Relaxed structures: Fm-3m Au(111) on Fd-3m La2Hf2O7(110)

11 cells of Au(111) on 1 of La2Hf2O7(110), with [2-31] along [1-10]; the film is strained by +3.9% and −2.6% in the plane and −0.9% along its normal. The learned potential PET-MAD placed the film on the substrate, for up to three pairs of terminations. DFT then relaxed up to 6 Å on each side of the interface, with the rest of the substrate held and the rest of the film rigid, and the same atoms of each slab alone.

The strained slab of Fm-3m Au(111) alone (Au55), relaxed in r2SCAN+rVV10:
55
Lattice="7.5917 0 0 0 10.7363 0 0 0 23.04" pbc="T T F"
Au 2.24 0.77 6.819
Au 5.001 1.747 6.818
Au 0.17 2.722 6.818
Au 2.93 3.698 6.817
Au 5.69 4.673 6.818
Au 0.858 5.649 6.82
Au 3.619 6.626 6.82
Au 6.38 7.601 6.821
Au 1.549 8.577 6.821
Au 4.309 9.553 6.819
Au 7.07 10.53 6.82
Au 3.926 0.457 9.191
Au 6.686 1.433 9.191
Au 1.855 2.409 9.192
Au 4.615 3.384 9.192
Au 7.375 4.36 9.192
Au 2.544 5.335 9.192
Au 5.304 6.311 9.192
Au 0.475 7.288 9.193
Au 3.236 8.265 9.193
Au 5.997 9.241 9.192
Au 1.165 10.218 9.192
Au 5.612 0.142 11.524
Au 0.781 1.119 11.524
Au 3.541 2.095 11.524
Au 6.302 3.071 11.524
Au 1.471 4.047 11.524
Au 4.232 5.023 11.524
Au 6.992 5.999 11.524
Au 2.161 6.975 11.524
Au 4.922 7.951 11.524
Au 0.091 8.927 11.524
Au 2.851 9.903 11.524
Au 2.41 0.805 13.868
Au 5.17 1.781 13.868
Au 0.339 2.757 13.868
Au 3.1 3.733 13.868
Au 5.861 4.709 13.868
Au 1.03 5.685 13.868
Au 3.79 6.661 13.868
Au 6.551 7.637 13.868
Au 1.72 8.613 13.868
Au 4.48 9.589 13.868
Au 7.241 10.565 13.868
Au 4.041 0.485 16.267
Au 6.801 1.461 16.267
Au 1.97 2.437 16.267
Au 4.731 3.413 16.267
Au 7.492 4.389 16.267
Au 2.66 5.365 16.267
Au 5.421 6.341 16.267
Au 0.59 7.317 16.267
Au 3.351 8.293 16.267
Au 6.111 9.269 16.267
Au 1.28 10.245 16.267
